Relaxed structures: Fm-3m SrF2(110) on Pm-3m CsPbCl3(100)

4 cells of SrF2(110) on 3 of CsPbCl3(100), with [1-10] along [011]; the film is strained by +3.3% and −2.6% in the plane and −0.1% along its normal. The learned potential PET-MAD placed the film on the substrate, for up to three pairs of terminations. DFT then relaxed up to 6 Å on each side of the interface, with the rest of the substrate held and the rest of the film rigid, and the same atoms of each slab alone.

The interface (36 Cl, 12 Cs, 72 F, 12 Pb and 36 Sr atoms), relaxed in r2SCAN+rVV10:
168
Lattice="5.6251 5.6251 0 -11.2503 5.6251 0 0 0 51.84" pbc="T T F"
Cl -2.85 2.801 6.581
Cl 2.775 2.801 6.581
Cl -2.85 8.427 6.581
Cs -5.633 5.624 7.126
Cs -0.008 5.624 7.126
Cs 5.617 5.624 7.126
Pb -2.825 2.815 9.352
Pb 2.801 2.815 9.352
Pb -2.825 8.44 9.352
Cl -0.009 2.798 9.49
Cl -8.457 5.627 9.485
Cl -2.832 5.627 9.485
Cl 2.793 5.627 9.485
Cl -5.634 8.424 9.49
Cl -0.009 8.424 9.49
Cs 0 0 12.277
Cl -2.813 2.813 12.277
Cl 2.813 2.813 12.277
Cs -5.625 5.625 12.277
Cs 0 5.625 12.277
Cl -2.813 8.438 12.277
Cl -5.625 2.813 15.09
Pb -2.813 2.813 15.09
Cl 0 2.813 15.09
Pb 2.813 2.813 15.09
Cl -8.438 5.625 15.09
Cl -2.813 5.625 15.09
Cl 2.813 5.625 15.09
Cl -5.625 8.438 15.09
Pb -2.813 8.438 15.09
Cs 0 0 17.902
Cl -2.813 2.813 17.902
Cl 2.813 2.813 17.902
Cs -5.625 5.625 17.902
Cs 0 5.625 17.902
Cl -2.813 8.438 17.902
Cl -5.625 2.813 20.715
Pb -2.813 2.813 20.715
Cl 0 2.813 20.715
Pb 2.813 2.813 20.715
Cl -8.438 5.625 20.715
Cl -2.813 5.625 20.715
Cl 2.813 5.625 20.715
Cl -5.625 8.438 20.715
Pb -2.813 8.438 20.715
Cs -0.273 5.91 23.372
Cs -5.359 10.997 23.361
Cl -3.197 3.198 23.498
Cl -8.063 8.072 23.497
Cl -2.803 8.463 23.691
Cs -5.656 5.608 23.754
Cl -0.006 2.829 25.171
Cl 2.812 5.64 25.18
Pb -2.634 2.647 26.075
Pb 2.623 3.009 26.073
Cl -2.708 5.576 26.21
Cl -8.567 5.706 26.212
Cl 0.062 8.34 26.212
Cl -5.697 8.558 26.212
Pb -2.823 8.456 26.7
F -2.524 2.534 28.777
F 2.499 3.135 28.773
F -1.838 7.473 28.881
F -3.812 9.447 28.881
F -0.26 0.27 29.032
F 0.233 5.401 29.034
F -4.509 4.519 29.147
Sr -2.156 4.997 29.076
Sr -9.122 6.298 29.075
F -6.768 6.777 29.146
Sr 0.638 7.79 29.076
Sr -6.288 9.131 29.073
Sr -1.404 1.414 30.889
Sr 1.376 4.259 30.891
F 1.079 1.808 30.98
F -6.022 3.15 31.043
F -1.106 3.865 30.982
F 3.828 4.556 30.98
F -8.138 5.267 31.043
Sr -5.64 5.649 30.973
F -3.139 6.032 31.042
F 1.77 6.741 30.983
F -5.257 8.149 31.042
Sr -2.827 8.461 31.022
F -0.383 0.394 32.988
F -2.452 2.463 33.021
F 2.423 3.214 33.02
F -4.587 4.598 33.03
Sr -2.116 4.932 33.046
F 0.354 5.282 32.989
Sr -9.163 6.369 33.046
F -6.693 6.704 33.029
Sr 0.704 7.752 33.046
Sr -6.358 9.174 33.045
F -1.772 7.408 33.055
F -3.882 9.518 33.055
Sr -1.421 1.433 35.064
F 1.049 1.774 35.063
F -5.982 3.181 35.063
F -1.079 3.904 35.064
Sr 1.391 4.245 35.064
F 3.862 4.587 35.063
F -8.111 5.31 35.064
Sr -5.64 5.651 35.064
F -3.169 5.993 35.063
F 1.733 6.716 35.064
F -5.298 8.123 35.064
Sr -2.828 8.464 35.064
F -0.376 0.388 37.103
F -2.466 2.478 37.102
F 2.436 3.201 37.103
F -4.595 4.607 37.103
Sr -2.124 4.948 37.103
F 0.346 5.29 37.102
Sr -9.156 6.355 37.103
F -6.685 6.696 37.102
F -1.782 7.42 37.103
Sr 0.688 7.761 37.103
Sr -6.343 9.167 37.103
F -3.873 9.509 37.102
Sr -1.421 1.433 39.142
F 1.049 1.774 39.141
F -5.982 3.181 39.141
F -1.079 3.904 39.142
Sr 1.391 4.245 39.142
F 3.862 4.587 39.141
F -8.111 5.31 39.142
Sr -5.64 5.651 39.142
F -3.169 5.993 39.141
F 1.733 6.716 39.142
F -5.298 8.123 39.142
Sr -2.828 8.464 39.142
F -0.376 0.389 41.192
F -2.461 2.473 41.192
F 2.437 3.202 41.192
F -4.595 4.608 41.192
Sr -2.124 4.948 41.156
F 0.351 5.285 41.192
Sr -9.155 6.354 41.156
F -6.68 6.692 41.192
F -1.782 7.421 41.192
Sr 0.689 7.76 41.156
Sr -6.343 9.167 41.156
F -3.868 9.504 41.192
F 1.046 1.777 43.19
F -5.985 3.183 43.19
F -1.075 3.9 43.189
F 3.859 4.589 43.19
F -8.107 5.306 43.189
F -3.172 5.995 43.19
F 1.737 6.713 43.189
F -5.294 8.119 43.189
Sr -1.422 1.431 43.293
Sr 1.391 4.244 43.293
Sr -5.641 5.65 43.293
Sr -2.828 8.462 43.293
Sr -2.123 4.945 45.086
Sr -9.154 6.352 45.086
Sr 0.69 7.758 45.086
Sr -6.342 9.164 45.086
F -0.296 0.31 45.241
F -2.54 2.552 45.241
F 2.516 3.123 45.241
F -4.515 4.529 45.241
F 0.273 5.364 45.241
F -6.759 6.771 45.241
F -1.702 7.342 45.241
F -3.946 9.583 45.241

The strained slab of Fm-3m SrF2(110) alone (72 F and 36 Sr atoms), relaxed in r2SCAN+rVV10:
108
Lattice="5.6251 5.6251 0 -11.2503 5.6251 0 0 0 30.24" pbc="T T F"
F -0.298 0.314 6.984
F -2.541 2.555 6.982
F 2.514 3.127 6.982
F -4.517 4.534 6.982
F 0.272 5.368 6.982
F -6.759 6.774 6.982
F -1.704 7.345 6.984
F -3.948 9.587 6.985
Sr -2.124 4.949 7.136
Sr -9.155 6.355 7.138
Sr 0.689 7.762 7.137
Sr -6.343 9.168 7.138
Sr -1.422 1.434 8.928
Sr 1.39 4.247 8.925
Sr -5.641 5.654 8.926
Sr -2.828 8.466 8.932
F 1.046 1.78 9.033
F -5.984 3.187 9.034
F -1.075 3.903 9.033
F 3.858 4.592 9.034
F -8.106 5.309 9.035
F -3.173 5.999 9.033
F 1.738 6.715 9.034
F -5.294 8.122 9.034
F -0.378 0.394 11.033
F -2.463 2.477 11.033
F 2.434 3.206 11.033
F -4.597 4.612 11.033
F 0.348 5.291 11.033
F -6.682 6.696 11.034
F -1.785 7.426 11.032
F -3.869 9.509 11.033
Sr -2.125 4.951 11.067
Sr -9.156 6.359 11.068
Sr 0.688 7.764 11.068
Sr -6.344 9.17 11.068
Sr -1.422 1.437 13.082
F 1.049 1.778 13.081
F -5.983 3.185 13.081
F -1.08 3.908 13.082
Sr 1.39 4.249 13.082
F 3.861 4.591 13.081
F -8.112 5.314 13.082
Sr -5.641 5.655 13.082
F -3.17 5.997 13.081
F 1.732 6.721 13.082
F -5.299 8.127 13.082
Sr -2.829 8.468 13.082
F -0.377 0.392 15.121
F -2.467 2.482 15.12
F 2.435 3.205 15.121
F -4.596 4.611 15.121
Sr -2.125 4.952 15.121
F 0.345 5.294 15.12
Sr -9.157 6.359 15.121
F -6.686 6.7 15.12
F -1.783 7.424 15.121
Sr 0.687 7.765 15.121
Sr -6.344 9.171 15.121
F -3.874 9.513 15.12
Sr -1.422 1.437 17.16
F 1.049 1.778 17.159
F -5.983 3.185 17.159
F -1.08 3.908 17.16
Sr 1.39 4.249 17.16
F 3.861 4.591 17.159
F -8.112 5.314 17.16
Sr -5.641 5.655 17.16
F -3.17 5.997 17.159
F 1.732 6.721 17.16
F -5.299 8.127 17.16
Sr -2.829 8.468 17.16
F -0.377 0.393 19.21
F -2.462 2.477 19.21
F 2.436 3.206 19.21
F -4.596 4.612 19.21
Sr -2.125 4.952 19.174
F 0.35 5.29 19.21
Sr -9.156 6.358 19.174
F -6.681 6.696 19.21
F -1.783 7.425 19.21
Sr 0.688 7.764 19.174
Sr -6.343 9.171 19.174
F -3.869 9.508 19.21
F 1.045 1.781 21.208
F -5.986 3.187 21.208
F -1.076 3.904 21.207
F 3.858 4.593 21.208
F -8.108 5.31 21.207
F -3.174 6 21.208
F 1.736 6.717 21.207
F -5.295 8.123 21.207
Sr -1.423 1.435 21.311
Sr 1.39 4.247 21.311
Sr -5.642 5.654 21.311
Sr -2.829 8.466 21.311
Sr -2.124 4.949 23.104
Sr -9.155 6.356 23.104
Sr 0.689 7.762 23.104
Sr -6.343 9.168 23.104
F -0.297 0.314 23.258
F -2.541 2.556 23.259
F 2.515 3.127 23.258
F -4.516 4.533 23.258
F 0.272 5.368 23.259
F -6.76 6.775 23.259
F -1.704 7.346 23.258
F -3.947 9.587 23.259

The interface (36 Cl, 12 Cs, 72 F, 12 Pb and 36 Sr atoms), relaxed in r2SCAN+rVV10:
168
Lattice="5.6251 5.6251 0 -11.2503 5.6251 0 0 0 51.84" pbc="T T F"
Pb -2.824 2.806 6.607
Pb 2.801 2.806 6.607
Pb -2.824 8.431 6.607
Cl -0.003 2.8 7.001
Cl -8.445 5.62 7.001
Cl -2.82 5.62 7.001
Cl 2.805 5.62 7.001
Cl -5.628 8.426 7.001
Cl -0.003 8.426 7.001
Cl -2.815 2.803 9.282
Cs -5.627 5.618 9.329
Cs -0.002 5.618 9.329
Cl -8.44 8.428 9.282
Cl -2.815 8.428 9.282
Cs -5.627 11.243 9.329
Cl -5.625 2.813 12.153
Pb -2.813 2.813 12.153
Cl 0 2.813 12.153
Pb 2.813 2.813 12.153
Cl -8.438 5.625 12.153
Cl -2.813 5.625 12.153
Cl 2.813 5.625 12.153
Cl -5.625 8.438 12.153
Pb -2.813 8.438 12.153
Cs 0 0 14.966
Cl -2.813 2.813 14.966
Cl 2.813 2.813 14.966
Cs -5.625 5.625 14.966
Cs 0 5.625 14.966
Cl -2.813 8.438 14.966
Cl -5.625 2.813 17.779
Pb -2.813 2.813 17.779
Cl 0 2.813 17.779
Pb 2.813 2.813 17.779
Cl -8.438 5.625 17.779
Cl -2.813 5.625 17.779
Cl 2.813 5.625 17.779
Cl -5.625 8.438 17.779
Pb -2.813 8.438 17.779
Cs 0 0 20.591
Cl -2.813 2.813 20.591
Cl 2.813 2.813 20.591
Cs -5.625 5.625 20.591
Cs 0 5.625 20.591
Cl -2.813 8.438 20.591
Cl -0.097 3.13 22.92
Cl 3.114 5.536 22.906
Pb -2.945 8.321 23.372
Pb -2.757 2.618 23.465
Pb 2.612 2.881 23.473
Cl -8.749 5.543 23.466
Cl -3.16 5.482 23.544
Cl -0.095 8.127 23.459
Cl -5.779 8.107 23.575
Cs -5.986 5.247 25.581
Cl -1.82 2.353 26.156
Cl 2.336 3.84 26.157
Cs -0.713 5.633 26.166
Cl -2.772 8.488 26.212
Cs -5.627 10.552 26.209
F -5.466 3.883 28.826
F -7.438 5.847 28.838
F -0.447 4.506 28.864
F 4.441 5.243 28.872
F -2.653 6.605 28.946
F -4.714 8.672 28.928
Sr -0.933 2.076 29.012
F 1.467 2.38 29.045
Sr 2.012 4.757 29.01
F 2.314 7.158 29.043
Sr -2.263 9.05 29.042
Sr -5.049 6.272 29.155
Sr -4.378 2.697 30.878
Sr -1.541 5.533 30.902
Sr -8.62 6.938 30.88
Sr -5.783 9.776 30.904
F 0.141 0.964 30.99
F -1.917 3.102 30.971
F 3.036 3.774 30.972
F -8.932 4.48 30.961
F -4.035 5.176 31.008
F 0.898 5.831 30.988
F -6.139 7.287 31.008
F -1.207 8.011 30.961
F -3.34 1.679 32.973
Sr -0.867 2.017 33.001
F 1.612 2.352 32.975
F -5.427 3.76 32.988
F -0.527 4.485 32.999
Sr 1.949 4.824 33
F 4.418 5.165 32.999
F -7.556 5.89 32.987
Sr -5.084 6.232 33.031
F -2.606 6.582 32.979
F -4.734 8.71 32.98
Sr -2.266 9.05 33.008
F 0.181 0.971 35.024
Sr -4.38 2.718 35.023
F -1.909 3.06 35.023
F 2.994 3.784 35.024
F -4.038 5.19 35.024
Sr -1.567 5.531 35.023
F 0.904 5.873 35.023
Sr -8.599 6.937 35.023
F -6.128 7.279 35.023
F -1.225 8.002 35.024
Sr -5.786 9.75 35.023
F -3.315 10.092 35.023
F -3.335 1.674 37.062
Sr -0.864 2.015 37.062
F 1.607 2.357 37.062
F -5.425 3.763 37.062
F -0.522 4.487 37.062
Sr 1.948 4.828 37.062
F 4.419 5.17 37.062
F -7.554 5.893 37.062
Sr -5.083 6.234 37.062
F -2.612 6.576 37.062
F -4.741 8.706 37.062
Sr -2.27 9.047 37.062
F 0.181 0.971 39.101
Sr -4.38 2.718 39.101
F -1.909 3.06 39.1
F 2.994 3.784 39.101
F -4.038 5.19 39.101
Sr -1.567 5.531 39.101
F 0.904 5.873 39.1
Sr -8.599 6.937 39.101
F -6.128 7.279 39.1
F -1.225 8.002 39.101
Sr -5.786 9.75 39.101
F -3.315 10.092 39.1
Sr -0.863 2.015 41.115
Sr 1.949 4.827 41.115
Sr -5.082 6.234 41.115
Sr -2.27 9.046 41.115
F -3.334 1.675 41.151
F 1.612 2.353 41.151
F -5.42 3.759 41.151
F -0.522 4.488 41.151
F 4.424 5.165 41.151
F -7.553 5.894 41.151
F -2.607 6.571 41.151
F -4.741 8.707 41.151
F 0.185 0.967 43.148
F -1.912 3.062 43.15
F 2.998 3.779 43.148
F -4.034 5.186 43.148
F 0.9 5.875 43.15
F -6.131 7.281 43.15
F -1.221 7.998 43.148
F -3.318 10.094 43.15
Sr -4.38 2.717 43.252
Sr -1.568 5.529 43.252
Sr -8.599 6.936 43.252
Sr -5.787 9.748 43.252
Sr -0.863 2.012 45.045
Sr 1.95 4.825 45.045
Sr -5.081 6.231 45.045
Sr -2.269 9.044 45.045
F 1.533 2.431 45.2
F -5.498 3.838 45.2
F -0.442 4.409 45.2
F 4.346 5.244 45.2
F -7.474 5.815 45.2
F -2.686 6.65 45.2
F 2.37 7.221 45.2
F -4.661 8.627 45.2
